Relaxed surfaces of YCaNiTaO6 (P21)

Miller indices refer to the conventional cell with roughly a = 5.4 Å, b = 5.6 Å, c = 7.7 Å, beta = 90.7°. A slab's termination, or an adsorbate's site, needn't be the most stable one. Unless it was free, the lattice is the bulk crystal's, which may come from another functional.

A (10-1) slab (8 Ca, 8 Ni, 48 O, 8 Ta and 8 Y atoms), relaxed in r2SCAN+U:
80
Lattice="5.6249 0 0 0 9.3825 0 0 0 32.9559" pbc="T T F"
O 4.498 6.074 6.947
O 3.22 9.1 7.231
Ta 3.408 7.298 7.751
Ca 0.269 4.75 8.222
O 1.858 6.503 8.406
Y 3.086 1.292 8.761
O 1.6 2.826 8.777
O 4.422 3.07 9.109
O 4.203 7.56 9.404
Ni 2.831 3.911 9.959
Ni 5.584 8.625 10.169
O 1.628 0.302 10.321
O 1.005 4.804 10.511
Y 0.29 2.418 10.625
O 4.357 0.693 10.696
Ca 2.479 6.861 10.788
O 3.846 5.131 11.202
O 2.506 2.615 11.475
O 0.281 7.298 11.544
Ta 5.592 5.438 12.005
Ta 2.733 0.679 12.05
O 5.384 3.488 12.601
O 3.039 8.233 12.562
O 1.131 0.867 13.077
Y 3.175 3.85 13.226
O 1.583 5.512 13.229
Ca 5.231 8.521 13.352
O 3.856 1.312 13.499
O 4.525 5.911 13.676
Ni 0.001 2.194 14.197
Ni 2.796 6.897 14.255
O 1.717 3.179 14.892
O 1.066 7.756 14.974
Ca 2.481 0.601 15.285
O 4.421 3.536 15.31
Y 0.354 5.254 15.292
O 3.931 8.173 15.454
O 0.177 0.868 15.803
O 2.56 5.612 15.894
Ta 2.806 3.68 16.505
Ta 5.619 8.438 16.451
O 5.373 6.506 17.062
O 2.99 1.867 17.153
O 1.118 3.945 17.502
O 1.608 8.582 17.646
Ca 5.294 2.134 17.671
Y 3.166 6.864 17.664
O 3.878 4.361 17.982
O 4.529 8.938 18.064
Ni 5.609 5.22 18.701
Ni 2.813 0.541 18.759
O 1.713 6.207 19.279
O 1.043 1.423 19.457
Ca 2.419 3.597 19.604
O 4.396 6.605 19.726
Y 0.363 8.268 19.73
O 3.944 1.868 19.879
O 0.226 3.885 20.394
O 2.572 8.63 20.355
Ta 5.545 2.056 20.906
Ta 2.779 6.68 20.951
O 3.094 4.819 21.412
O 5.318 0.12 21.481
O 1.033 6.987 21.754
Ca 5.292 5.257 22.167
Y 3.103 0.317 22.331
O 1.544 2.042 22.26
O 3.817 7.313 22.445
O 4.44 2.433 22.634
Ni 2.772 3.493 22.787
Ni 0.019 8.207 22.997
O 1.39 4.557 23.552
O 1.61 9.048 23.847
Y 0.273 1.443 24.195
O 4.412 9.291 24.179
O 4.671 5.615 24.55
Ca 3.081 7.367 24.734
Ta 0.595 4.82 25.205
O 0.408 3.018 25.725
O 1.686 6.044 26.009

A (10-1) slab (8 Ca, 8 Ni, 48 O, 8 Ta and 8 Y atoms), relaxed in r2SCAN+U:
80
Lattice="5.6249 0 0 0 9.3825 0 0 0 33.037" pbc="T T F"
Ni 2.635 4.182 8.185
O 0.772 4.253 8.152
O 1.882 0.297 8.374
Ca 2.563 7.417 8.531
O 3.86 5.435 8.659
Y 0.462 2.023 8.945
O 4.609 0.477 8.979
O 0.466 7.056 9.088
O 2.683 2.697 9.346
Ta 0.006 5.337 9.659
Ta 2.973 0.712 9.903
O 5.332 3.464 10.456
O 3.054 8.263 10.544
Ca 5.487 8.45 10.826
O 1.16 1.012 10.891
O 1.592 5.42 10.914
Y 3.212 3.817 11.259
O 4.539 5.852 11.294
O 3.825 1.47 11.516
Ni 2.833 6.882 12.035
Ni 0.006 2.191 12.128
O 1.028 7.695 12.706
O 1.675 3.228 12.797
Y 0.372 5.283 13.019
Ca 2.492 0.539 13.114
O 4.452 3.595 13.24
O 3.915 8.098 13.294
O 0.205 0.833 13.645
O 2.574 5.598 13.669
Ta 5.607 8.392 14.216
Ta 2.775 3.69 14.426
O 3.014 1.854 14.935
O 5.396 6.458 14.856
Ca 5.305 2.149 15.426
O 1.14 3.959 15.411
O 1.619 8.527 15.413
Y 3.184 6.842 15.489
O 3.835 4.408 15.881
O 4.529 8.866 15.858
Ni 2.814 0.518 16.508
Ni 0.001 5.245 16.528
O 1.023 1.356 17.154
O 1.717 6.279 17.178
Y 0.371 8.304 17.546
O 3.952 1.804 17.625
Ca 2.493 3.614 17.609
O 4.431 6.619 17.623
O 0.202 3.909 18.101
O 2.584 8.688 18.179
Ta 5.587 2.073 18.609
Ta 2.795 6.754 18.819
O 5.387 0.165 19.366
O 3.017 4.931 19.391
O 1.103 7.048 19.741
O 1.639 2.168 19.796
Ca 5.305 5.224 19.922
Y 3.184 0.48 20.016
O 4.487 2.535 20.238
O 3.841 7.451 20.33
Ni 2.818 3.572 20.908
Ni 0.021 8.264 21
O 1.012 4.294 21.519
O 1.726 9.294 21.741
Y 0.399 1.947 21.776
O 4.405 0.343 22.122
O 3.972 4.751 22.144
Ca 2.675 6.695 22.21
O 0.241 6.883 22.491
O 2.52 2.3 22.579
Ta 0.161 5.052 23.133
Ta 2.818 0.427 23.376
O 5.494 3.066 23.689
O 3.278 8.09 23.948
Y 3.274 3.74 24.09
O 1.797 5.286 24.056
O 1.047 0.328 24.376
Ca 5.376 7.73 24.505
O 4.694 5.467 24.662
Ni 5.447 1.581 24.85
O 3.584 1.51 24.883

A (100) slab (8 Ca, 8 Ni, 48 O, 8 Ta and 8 Y atoms), relaxed in r2SCAN+U:
80
Lattice="5.6249 0 0 0 15.5022 0 0 0 26.5286" pbc="T T F"
O 1.708 6.362 7.795
O 1.708 14.113 7.795
O 4.594 6.024 8.38
O 4.593 13.775 8.38
O 2.979 3.779 8.882
O 2.979 11.53 8.882
Ta 2.868 5.704 9.058
Ta 2.868 13.455 9.057
Y 0.409 7.407 9.231
Y 0.409 15.158 9.231
Ca 5.329 4.034 9.428
Ca 5.329 11.785 9.428
Ni 2.671 1.969 9.525
Ni 2.671 9.721 9.525
O 2.673 0.002 9.81
O 2.673 7.753 9.81
O 0.738 1.997 9.922
O 0.738 9.748 9.922
O 1.187 5.504 10.296
O 1.187 13.255 10.296
O 3.879 2.227 11.015
O 3.872 5.513 10.951
O 3.879 9.978 11.015
O 3.872 13.264 10.951
O 5.432 7.667 11.397
O 5.432 15.418 11.397
Ta 0.014 1.853 11.824
Ta 0.014 9.604 11.824
Ca 2.592 3.973 11.928
Ca 2.592 11.724 11.928
Ni 0.035 5.729 11.984
Y 3.205 7.56 11.953
Ni 0.035 13.48 11.984
Y 3.205 15.312 11.953
O 0.275 3.714 12.292
O 0.275 11.466 12.292
O 1.674 1.38 12.8
O 1.674 9.131 12.8
O 1.779 6.157 13.077
O 1.779 13.908 13.077
O 4.592 1.412 13.451
O 4.592 9.163 13.451
O 4.486 6.189 13.728
O 4.486 13.94 13.728
O 3.088 3.854 14.237
O 3.088 11.605 14.237
Ni 2.847 1.84 14.544
Ni 2.847 9.591 14.544
Y 0.393 0.008 14.576
Ca 5.405 3.596 14.601
Y 0.393 7.76 14.576
Ca 5.405 11.347 14.601
Ta 2.827 5.716 14.704
Ta 2.827 13.467 14.704
O 2.62 7.653 15.131
O 2.62 15.404 15.131
O 1.066 5.342 15.514
O 1.066 13.093 15.514
O 1.059 2.056 15.577
O 1.059 9.807 15.577
O 4 2.065 16.233
O 4 9.816 16.233
O 3.551 5.572 16.607
O 3.551 13.323 16.607
O 5.486 7.567 16.719
O 5.486 15.318 16.719
Ni 5.483 5.599 17.004
Ni 5.483 13.351 17.004
Ca 2.517 3.535 17.101
Ca 2.517 11.286 17.101
Y 3.221 0.161 17.297
Y 3.221 7.913 17.297
Ta 0.056 1.865 17.471
Ta 0.055 9.616 17.471
O 0.167 3.79 17.647
O 0.167 11.541 17.647
O 1.781 1.545 18.149
O 1.781 9.296 18.149
O 4.521 1.207 18.734
O 4.521 8.958 18.734

A (10-2) slab (16 Ca, 16 Ni, 96 O, 16 Ta and 16 Y atoms), relaxed in r2SCAN+U:
160
Lattice="5.6249 0 0 0 26.3647 0 0 0 28.7409" pbc="T T F"
O 0.061 8.411 7.655
O 0.061 21.594 7.655
O 4.429 11.749 8.382
O 4.429 24.932 8.382
O 1.551 12.107 8.549
O 1.551 25.289 8.549
O 0.484 5.375 8.728
Y 0.298 10.413 8.75
O 0.484 18.557 8.728
Y 0.298 23.595 8.75
Ca 5.311 3.29 8.797
Ca 5.312 16.472 8.798
Ni 0.022 0.069 8.92
Ta 5.544 7.131 8.946
Ni 0.022 13.251 8.92
Ta 5.543 20.314 8.946
O 3.998 1.253 9.133
O 3.998 14.435 9.134
O 3.179 3.872 9.232
O 3.179 17.054 9.232
O 1.105 1.733 9.519
O 1.105 14.916 9.519
O 3.938 7.251 9.897
O 3.938 20.434 9.897
Y 3.088 12.132 10.012
Y 3.088 25.315 10.012
Ta 2.823 2.268 10.182
O 1.146 7.697 10.216
Ta 2.823 15.45 10.182
O 1.145 20.88 10.215
Ca 2.414 5.555 10.47
Ca 2.414 18.737 10.469
Ni 2.82 8.847 10.643
O 4.514 9.977 10.638
Ni 2.819 22.03 10.643
O 4.514 23.16 10.638
O 1.618 10.452 10.838
O 5.372 12.631 10.844
O 1.617 23.634 10.838
O 5.372 25.813 10.843
O 4.489 2.848 11.432
O 4.489 16.03 11.432
O 2.612 0.751 11.555
O 1.694 3.374 11.627
O 2.612 13.933 11.555
O 1.693 16.556 11.627
Y 0.39 1.209 11.996
Ta 5.596 11.012 11.995
Y 0.39 14.391 11.996
Ta 5.596 24.194 11.995
Ca 5.305 7.675 12.119
Ca 5.305 20.857 12.119
Ni 0.002 4.388 12.178
Ni 0.002 17.57 12.179
O 3.901 5.486 12.33
O 3.901 18.669 12.33
O 3.018 8.146 12.482
O 3.018 21.328 12.482
O 1.159 5.995 12.587
O 1.159 19.177 12.587
O 4.002 11.562 12.941
O 4.002 24.744 12.941
O 0.229 9.519 13.245
O 1.101 12.127 13.157
O 0.229 22.701 13.245
O 1.101 25.309 13.157
Y 3.165 3.171 13.341
Y 3.165 16.353 13.341
Ni 2.84 13.152 13.489
Ni 2.84 26.334 13.489
Ta 2.788 6.551 13.551
Ta 2.788 19.734 13.551
Ca 2.481 10.021 13.724
Ca 2.481 23.203 13.724
O 4.503 1.22 13.797
O 4.503 14.402 13.797
O 1.606 1.666 14.086
O 5.327 3.808 14.059
O 1.605 14.848 14.086
O 5.327 16.991 14.059
O 2.514 4.888 14.682
O 4.418 7.03 14.655
O 2.514 18.07 14.682
O 4.418 20.213 14.655
O 1.691 7.477 14.944
O 1.691 20.659 14.944
Ca 5.293 11.858 15.016
Ca 5.293 25.04 15.016
Ta 5.6 2.145 15.19
Ta 5.6 15.327 15.19
Ni 0.027 8.727 15.252
Ni 0.027 21.909 15.252
Y 0.352 5.525 15.4
Y 0.352 18.707 15.4
O 3.042 12.359 15.496
O 3.042 25.542 15.496
O 3.914 9.752 15.584
O 3.914 22.934 15.583
O 1.189 10.316 15.8
O 1.189 23.499 15.8
O 3.971 2.702 16.154
O 3.971 15.884 16.154
O 0.206 0.55 16.259
O 0.206 13.733 16.259
O 1.089 3.21 16.41
O 1.089 16.392 16.411
Ca 2.492 1.021 16.622
Ni 2.814 4.308 16.562
Ca 2.492 14.204 16.622
Ni 2.814 17.491 16.562
Y 3.202 7.487 16.745
Ta 2.784 10.867 16.746
Y 3.202 20.67 16.745
Ta 2.784 24.049 16.746
O 4.506 5.323 17.114
O 4.506 18.505 17.114
O 5.424 7.945 17.186
O 5.424 21.128 17.185
O 1.677 5.848 17.309
O 1.677 19.031 17.308
O 2.559 9.247 17.897
O 4.43 11.427 17.903
O 2.559 22.43 17.897
O 4.43 24.609 17.903
O 1.701 11.901 18.103
Ni 0.007 13.031 18.098
O 1.702 25.083 18.103
Ni 0.007 26.213 18.098
Ca 5.227 3.141 18.271
Ca 5.226 16.324 18.272
O 3.958 0.999 18.525
O 3.958 14.181 18.525
Ta 0.011 6.428 18.559
Ta 0.011 19.611 18.559
Y 0.275 9.746 18.729
Y 0.276 22.929 18.729
O 1.125 1.445 18.844
O 1.125 14.627 18.844
O 3.918 6.963 19.222
O 3.918 20.145 19.222
O 0.367 4.825 19.509
O 0.367 18.007 19.509
O 1.186 7.443 19.607
O 1.186 20.626 19.607
Ta 2.731 1.565 19.795
Ni 2.835 8.627 19.821
Ta 2.731 14.747 19.795
Ni 2.835 21.81 19.821
Ca 2.499 5.406 19.943
Ca 2.499 18.589 19.943
O 3.297 3.321 20.013
Y 3.11 11.466 19.991
O 3.297 16.503 20.013
Y 3.111 24.648 19.991
O 4.363 9.772 20.191
O 4.363 22.954 20.191
O 1.616 10.129 20.359
O 1.616 23.312 20.359
O 2.874 0.285 21.086
O 2.873 13.467 21.086

A (011) slab (12 Ca, 12 Ni, 72 O, 12 Ta and 12 Y atoms), relaxed in r2SCAN+U with the first 44 atoms held:
120
Lattice="10.7507 0 0 -5.2878 9.5766 0 0 0 28.9628" pbc="T T F"
Ni -1.354 3.404 12.202
Ni 4.021 3.404 12.202
Ni -4.021 8.185 12.208
Ni 1.354 8.185 12.208
O -0.343 9.144 12.893
O 5.032 9.144 12.893
Ca 1.225 1.63 13.088
Ca 6.6 1.63 13.088
O 0.724 6.449 13.162
O 6.1 6.449 13.162
O 0.343 3.758 13.326
O 5.719 3.758 13.326
O -2.465 4.796 13.311
O 2.911 4.796 13.311
O 3.464 1.911 13.528
O 8.84 1.911 13.528
Y -1.437 6.818 13.649
Y 3.938 6.818 13.649
O -2.911 8.807 13.875
O 2.465 8.807 13.875
Ta 3.995 0.298 14.442
Ta 9.371 0.298 14.442
Ta 1.293 5.004 14.501
Ta 6.668 5.004 14.501
O 0.237 1.129 15.136
O 5.613 1.129 15.136
Ca -1.313 3.304 15.348
Ca 4.063 3.304 15.348
O -0.724 8.153 15.4
O 4.651 8.153 15.4
O -0.325 5.406 15.507
O 5.05 5.406 15.507
O -3.028 6.421 15.484
O 2.347 6.421 15.484
O 1.824 3.635 15.752
O 7.199 3.635 15.752
Y -3.938 8.501 15.903
Y 1.437 8.501 15.903
O 2.94 0.793 16.093
O 8.316 0.793 16.093
Ni 1.267 1.912 16.76
Ni 6.642 1.912 16.76
Ni -1.354 6.708 16.755
Ni 4.021 6.708 16.755
Ni 4.094 0.249 8.165
Ni 9.47 0.249 8.165
O -0.37 5.921 8.393
O 5.005 5.921 8.393
O 0.498 2.917 8.531
O 5.873 2.917 8.531
Ca -4.04 7.514 8.581
Ca 1.335 7.514 8.581
O 0.464 0.145 8.769
O 5.839 0.145 8.769
O 2.991 1.597 8.757
O 8.366 1.597 8.757
O -1.896 8.245 8.977
O 3.48 8.245 8.977
Y -1.415 3.591 9.198
Y 3.96 3.591 9.198
O -2.885 5.572 9.384
O 2.491 5.572 9.384
Ta 1.235 1.712 9.78
Ta 6.61 1.712 9.78
Ta -1.269 6.587 9.875
Ta 4.106 6.587 9.875
O 0.35 7.389 10.615
O 5.725 7.389 10.615
O -0.356 2.092 10.916
O 5.02 2.092 10.916
O 2.299 3.128 10.874
O 7.675 3.128 10.874
O -0.73 4.871 10.909
O 4.645 4.871 10.909
Ca -1.327 9.575 10.952
Ca 4.048 9.575 10.952
O 1.768 0.374 11.206
O 7.143 0.374 11.206
Y 1.454 5.209 11.329
Y 6.83 5.209 11.329
O -2.33 7.131 11.604
O 3.046 7.131 11.604
O -0.381 3.022 17.516
O 4.995 3.022 17.516
Ca 1.151 4.972 17.549
Ca 6.526 4.972 17.549
O 0.659 0.208 17.757
O 6.034 0.208 17.757
O 0.35 7.063 17.915
O 5.725 7.063 17.915
O -2.453 8.064 17.905
O 2.922 8.064 17.905
O -2.026 5.217 18.134
O 3.349 5.217 18.134
Y 3.861 0.482 18.262
Y 9.237 0.482 18.262
O 2.397 2.509 18.364
O 7.772 2.509 18.364
Ta -1.431 3.598 19.029
Ta 3.944 3.598 19.029
Ta -4.099 8.355 19.147
Ta 1.277 8.355 19.147
Ca -1.321 6.764 19.66
Ca 4.054 6.764 19.66
O -0.772 1.984 19.937
O 4.603 1.984 19.937
O 0.001 4.676 19.856
O 5.377 4.677 19.856
O 2.263 0.171 19.977
O 7.638 0.171 19.977
O -0.358 8.727 19.958
O 5.018 8.727 19.958
Y 1.339 2.043 20.197
Y 6.714 2.043 20.197
O -3.472 6.97 20.406
O 1.903 6.97 20.406
O 2.653 3.796 20.681
O 8.029 3.796 20.681
Ni 1.518 5.24 20.815
Ni 6.894 5.24 20.815

A (102) slab (16 Ca, 16 Ni, 96 O, 16 Ta and 16 Y atoms), relaxed in r2SCAN+U:
160
Lattice="5.6249 0 0 0 26.6488 0 0 0 29.3649" pbc="T T F"
Ni 2.642 11.036 8.15
Ni 2.643 24.361 8.15
O 0.921 10.514 8.485
O 0.922 23.838 8.486
O 3.06 12.721 8.86
O 3.06 26.046 8.86
O 4.009 10.078 8.967
O 4.01 23.403 8.966
O 1.498 7.874 9.261
O 1.498 21.198 9.262
Ta 5.59 9.01 9.422
Ca 5.309 12.28 9.397
Ta 5.59 22.334 9.422
Ca 5.31 25.604 9.398
O 2.565 5.094 9.533
Y 0.557 5.78 9.458
O 2.564 18.418 9.532
Y 0.556 19.104 9.459
O 4.58 7.405 9.741
O 4.58 20.729 9.741
O 1.783 1.713 10.295
O 1.782 15.037 10.295
O 4.467 1.184 10.543
O 5.335 4.074 10.466
O 4.466 14.508 10.543
O 5.335 17.398 10.466
Ta 2.84 0.166 10.662
Ni 2.905 6.789 10.702
Ta 2.839 13.49 10.662
Ni 2.904 20.114 10.702
Y 3.164 3.438 10.754
Y 3.163 16.763 10.754
Ca 2.534 10.234 10.936
Ca 2.534 23.559 10.936
O 1.19 12.381 11.025
O 1.191 25.705 11.025
O 0.223 9.618 11.144
O 0.223 22.943 11.144
O 3.917 11.943 11.455
O 3.918 25.267 11.456
O 1.062 6.162 11.629
O 1.062 19.486 11.629
O 3.955 5.684 12.103
O 3.047 8.385 12.102
O 3.955 19.009 12.103
O 3.046 21.71 12.102
Y 0.398 1.403 12.163
Y 0.397 14.727 12.162
Ta 5.598 4.639 12.369
Ni 0.033 11.323 12.377
Ta 5.597 17.963 12.37
Ni 0.033 24.647 12.377
O 1.645 3.515 12.494
Ca 5.293 7.797 12.519
O 1.644 16.839 12.494
Ca 5.292 21.121 12.519
O 2.573 0.745 12.639
O 2.572 14.069 12.639
O 4.546 3.043 12.86
O 4.545 16.368 12.859
O 1.765 10.656 13.357
O 1.765 23.98 13.357
O 5.419 12.987 13.535
O 5.42 26.311 13.535
O 4.465 10.24 13.755
O 4.464 23.564 13.755
Ni 2.83 2.425 13.855
Ca 2.491 5.84 13.856
Ta 2.841 9.034 13.935
Y 3.205 12.363 13.887
Ni 2.83 15.749 13.855
Ca 2.49 19.164 13.855
Ta 2.841 22.358 13.935
Y 3.206 25.687 13.886
O 0.207 5.342 14.165
O 1.159 8.088 14.22
O 0.207 18.666 14.166
O 1.158 21.412 14.22
O 3.903 7.561 14.605
O 3.903 20.885 14.604
O 1.091 1.805 14.76
O 1.091 15.13 14.761
O 3.971 1.279 15.145
O 3.971 14.603 15.145
O 3.02 4.024 15.199
O 3.019 17.349 15.199
Ta 0.029 0.332 15.43
Ta 0.029 13.657 15.43
Ca 5.303 3.527 15.509
Ni 0.018 6.941 15.51
Y 0.393 10.328 15.478
Ca 5.303 16.851 15.509
Ni 0.017 20.266 15.51
Y 0.393 23.653 15.478
O 1.652 12.451 15.61
O 1.652 25.775 15.61
O 2.607 9.704 15.83
O 2.607 23.028 15.83
O 4.577 12.035 16.008
O 4.577 25.36 16.008
O 1.733 6.323 16.505
O 1.733 19.648 16.505
O 5.385 8.622 16.726
O 5.385 21.946 16.726
Ca 2.48 1.569 16.846
Ca 2.48 14.894 16.846
O 4.458 5.851 16.871
O 4.457 19.176 16.871
Ta 2.786 4.728 16.995
Ni 2.846 11.368 16.988
Ta 2.785 18.052 16.995
Ni 2.845 24.692 16.988
Y 3.21 7.964 17.202
Y 3.21 21.288 17.202
O 0.234 0.981 17.262
O 1.143 3.682 17.262
O 0.234 14.305 17.263
O 1.143 17.007 17.262
O 3.875 3.204 17.736
O 3.874 16.529 17.736
O 1.105 10.748 17.909
O 1.105 24.072 17.909
O 3.035 13.073 18.221
O 3.035 26.397 18.221
O 4.003 10.31 18.34
O 4.003 23.634 18.34
Ca 5.346 12.456 18.429
Ca 5.346 25.781 18.429
Y 0.352 5.928 18.61
Y 0.351 19.253 18.611
Ni 0.093 2.577 18.663
Ta 0.027 9.201 18.703
Ni 0.092 15.902 18.663
Ta 0.027 22.525 18.703
O 1.655 8.183 18.822
O 1.654 21.507 18.822
O 2.523 5.293 18.899
O 2.522 18.617 18.899
O 4.595 7.654 19.07
O 4.595 20.978 19.07
O 1.768 1.961 19.624
O 1.768 15.286 19.624
O 5.377 4.273 19.832
O 5.376 17.597 19.833
Ta 2.777 0.356 19.943
Y 3.369 3.586 19.906
Ta 2.778 13.681 19.943
Y 3.368 16.911 19.906
Ca 2.498 10.411 19.967
Ca 2.497 23.735 19.968
O 4.31 1.493 20.104
O 4.31 14.818 20.103
O 1.197 12.613 20.399
O 1.196 25.937 20.398
O 0.248 9.97 20.504
O 0.247 23.294 20.504
O 3.735 12.177 20.879
O 3.733 25.501 20.88
Ni 5.455 11.654 21.215
Ni 5.454 24.979 21.215

A (001) slab (8 Ca, 8 Ni, 48 O, 8 Ta and 8 Y atoms), relaxed in r2SCAN+U with the first 28 atoms held:
80
Lattice="5.6249 0 0 0 10.7507 0 0 0 29.2772" pbc="T T F"
O 4.549 2.552 13.027
O 1.637 3.116 12.989
O 4.549 7.928 13.027
O 1.637 8.491 12.989
Ni 2.834 1.442 13.503
Ni 2.834 6.817 13.503
Ta 0.01 4.17 13.558
Ta 0.01 9.546 13.558
O 1.06 0.412 13.824
O 1.06 5.788 13.824
O 3.951 5.119 13.877
O 3.951 10.495 13.877
Ca 5.321 1.4 15.431
O 0.217 3.639 15.401
Ca 5.321 6.775 15.431
O 0.217 9.015 15.401
O 3.029 1.999 15.489
Ca 2.508 4.238 15.459
O 3.029 7.374 15.489
Ca 2.508 9.613 15.459
O 1.139 0.519 17.013
O 1.139 5.894 17.013
O 3.872 5.226 17.066
O 3.872 10.601 17.066
Ta 2.822 1.468 17.332
Ta 2.822 6.843 17.332
Ni 0.022 4.196 17.387
Ni 0.022 9.572 17.387
O 0.223 3.715 7.62
O 0.223 9.09 7.62
O 3.045 1.845 7.741
O 3.045 7.221 7.741
Ca 5.369 1.63 7.869
Ca 2.356 4.023 7.885
Ca 5.369 7.005 7.869
Ca 2.356 9.398 7.886
O 1.096 0.483 9.31
O 1.096 5.858 9.31
O 3.794 5.069 9.376
O 3.794 10.445 9.376
Ta 2.825 1.344 9.586
Ni 5.614 4.141 9.59
Ta 2.825 6.72 9.586
Ni 5.614 9.516 9.59
O 4.484 2.389 10.107
O 1.764 3.013 10.076
O 4.484 7.764 10.107
O 1.764 8.388 10.076
O 2.593 0.824 11.556
Y 0.394 1.519 11.596
Y 3.204 4.026 11.555
O 5.397 4.732 11.603
O 2.593 6.199 11.556
Y 0.394 6.894 11.596
Y 3.204 9.402 11.555
O 5.397 10.108 11.603
O 4.432 2.549 17.918
O 1.714 3.083 17.899
O 4.432 7.924 17.918
O 1.714 8.459 17.899
O 2.592 0.89 19.277
O 5.437 4.855 19.347
O 2.592 6.265 19.277
O 5.437 10.23 19.347
Y 0.378 1.704 19.388
Y 3.149 4.08 19.397
Y 0.378 7.079 19.388
Y 3.149 9.455 19.397
O 4.503 2.703 20.772
O 1.569 3.134 20.775
O 4.503 8.078 20.772
O 1.568 8.509 20.775
Ni 2.885 1.459 21.186
Ta 0.026 4.411 21.179
Ni 2.885 6.834 21.186
Ta 0.026 9.787 21.179
O 1.136 0.475 21.536
O 1.136 5.85 21.536
O 3.989 5.202 21.556
O 3.989 10.578 21.556

A (11-2) slab (16 Ca, 16 Ni, 96 O, 16 Ta and 16 Y atoms), relaxed in r2SCAN+U with the first 64 atoms held:
160
Lattice="10.9394 0 0 -0.5879 15.5495 0 0 0 26.7338" pbc="T T F"
O 4.616 6.856 11.439
O 4.323 14.631 11.439
Ca 1.964 6.733 11.79
Ca 1.67 14.507 11.79
Ca 2.058 2.739 11.886
O 10.708 3.087 11.929
Ta 4.563 4.976 11.941
O 9.346 6.817 11.898
Ca 1.764 10.514 11.886
O 10.414 10.862 11.929
Ta 4.269 12.751 11.941
O 9.052 14.591 11.898
Ni 4.723 1.07 12.007
Ni 10.197 1.086 11.988
Ta 10.076 4.937 12.043
Ni 4.429 8.845 12.007
Ni 9.903 8.861 11.988
Ta 9.782 12.712 12.043
Y 7.084 7.231 12.115
Y 6.79 15.006 12.115
Y 7.168 3.212 12.237
Y 6.874 10.987 12.237
O 4.715 3.078 12.613
O 4.421 10.853 12.613
O 6.344 5.266 12.914
O 6.05 13.041 12.914
O 8.442 1.492 13.062
O 8.148 9.267 13.062
O 3.063 0.642 13.161
O 0.592 5.51 13.171
O 2.769 8.417 13.161
O 0.298 13.284 13.171
O 5.938 0.501 13.595
O 8.942 4.536 13.573
O 5.644 8.276 13.595
O 8.648 12.311 13.573
O 3.619 5.389 13.68
O 3.325 13.164 13.68
O 0.296 0.882 13.771
O 0.002 8.656 13.771
O 2.018 3.042 14.194
O 1.724 10.816 14.194
Ca 10.305 2.918 14.545
Ca 10.011 10.693 14.545
Ca 10.105 6.7 14.641
Ca 9.811 14.474 14.641
Ta 1.964 1.162 14.696
O 6.747 3.002 14.653
Ni 7.305 5.046 14.744
O 7.816 7.048 14.685
Ta 1.671 8.936 14.696
O 6.453 10.777 14.653
Ni 7.011 12.821 14.744
O 7.522 14.822 14.685
Ta 7.478 1.123 14.798
Ni 1.831 5.03 14.762
Ta 7.184 8.897 14.798
Ni 1.537 12.805 14.762
Y 4.486 3.416 14.87
Y 4.192 11.191 14.87
Y 4.276 7.172 14.992
Y 3.982 14.947 14.992
O 1.823 7.038 15.368
O 1.529 14.813 15.368
O 8.657 0.359 7.723
O 8.364 8.133 7.722
O 0.6 0.337 8.117
O 0.306 8.112 8.117
O 5.758 0.769 8.289
O 5.464 8.543 8.289
O 9.138 5.034 8.364
O 8.844 12.809 8.364
O 7.478 2.912 8.773
O 7.184 10.687 8.773
Ta 7.531 0.995 8.986
Ta 7.237 8.77 8.986
O 1.361 2.907 9.173
Ca 4.714 6.766 9.243
Y 9.662 6.956 9.153
O 1.068 10.682 9.173
Ca 4.42 14.541 9.243
Y 9.368 14.731 9.153
Ta 1.835 0.922 9.338
Ca 5.106 2.617 9.325
Y 9.903 3.271 9.324
Ni 7.441 4.859 9.344
O 2.398 6.838 9.327
Ta 1.541 8.697 9.338
Ca 4.813 10.391 9.325
Y 9.609 11.046 9.324
Ni 7.147 12.634 9.344
O 2.104 14.613 9.327
Ni 1.778 4.889 9.455
Ni 1.484 12.664 9.455
O 7.187 6.861 9.845
O 6.893 14.635 9.845
O 9.22 1.269 10.177
O 8.926 9.044 10.177
O 3.49 1.508 10.33
O 5.576 4.583 10.292
O 0.107 5.314 10.321
O 3.196 9.283 10.33
O 5.282 12.358 10.292
O -0.187 13.089 10.321
O 0.927 0.632 10.912
O 8.535 4.276 10.912
O 0.633 8.407 10.912
O 8.241 12.051 10.912
O 6.451 1.474 10.977
O 2.883 4.668 11.045
O 6.157 9.248 10.977
O 2.589 12.443 11.045
O 3.741 1.414 15.63
O 3.447 9.188 15.63
O 0.122 4.746 15.778
O 5.59 5.449 15.784
O -0.172 12.521 15.778
O 5.296 13.223 15.784
O 8.902 1.753 15.976
O 8.608 9.528 15.976
O 6.398 0.778 16.413
O 3.002 4.442 16.363
O 6.104 8.553 16.413
O 2.708 12.217 16.363
O 1.034 1.541 16.461
O 0.74 9.315 16.461
O 8.451 4.864 16.551
O 8.157 12.639 16.551
Ca 7.315 6.712 17.118
Ca 7.021 14.487 17.118
O 5.106 3.147 17.217
O 4.812 10.921 17.217
Ni 10.241 1.302 17.281
Ca 7.276 3.151 17.261
O 9.87 7.058 17.271
Ni 9.947 9.077 17.281
Ca 6.983 10.926 17.261
O 9.577 14.833 17.271
Ni 4.561 1.246 17.432
Ta 10.23 5.016 17.385
O 3.961 6.927 17.37
Ni 4.267 9.02 17.432
Ta 9.935 12.791 17.385
O 3.667 14.702 17.37
Y 1.799 7.347 17.62
Y 1.505 15.122 17.62
Ta 4.62 5.027 17.713
Ta 4.326 12.802 17.713
O 10.286 3.193 18.03
Y 1.986 3.296 17.977
O 9.992 10.968 18.03
Y 1.692 11.071 17.977
O 0.838 5.47 18.391
O 0.544 13.245 18.391
O 2.871 1.381 18.494
O 6.307 5.278 18.472
O 2.577 9.156 18.494
O 6.013 13.053 18.472
O 3.46 4.509 19.039
O 3.166 12.284 19.039
